Relaxed crystal structures

Ca4Y8Co5Bi (Immm), relaxed in r2SCAN:
{"group": "Immm", "cell": {"a": 9.297, "b": 9.755, "c": 10.32}, "sites": [["Ca", "8l", 0, 0.1953, 0.2266], ["Y", "8m", 0.3098, 0, 0.3154], ["Y", "8n", 0.2782, 0.1769, 0], ["Co", "2a", 0, 0, 0], ["Co", "4g", 0, 0.3864, 0], ["Co", "4j", 0.5, 0, 0.105], ["Bi", "2c", 0.5, 0.5, 0]]}

Y6Co2B (Immm), relaxed in PBEsol:
{"group": "Immm", "cell": {"a": 9.074, "b": 9.196, "c": 9.487}, "sites": [["Y", "8l", 0, 0.1933, 0.2088], ["Y", "8m", 0.304, 0, 0.3206], ["Y", "8n", 0.2961, 0.1903, 0], ["Co", "2a", 0, 0, 0], ["B", "4g", 0, 0.4034, 0], ["Co", "4j", 0.5, 0, 0.1153], ["Co", "2c", 0.5, 0.5, 0]]}
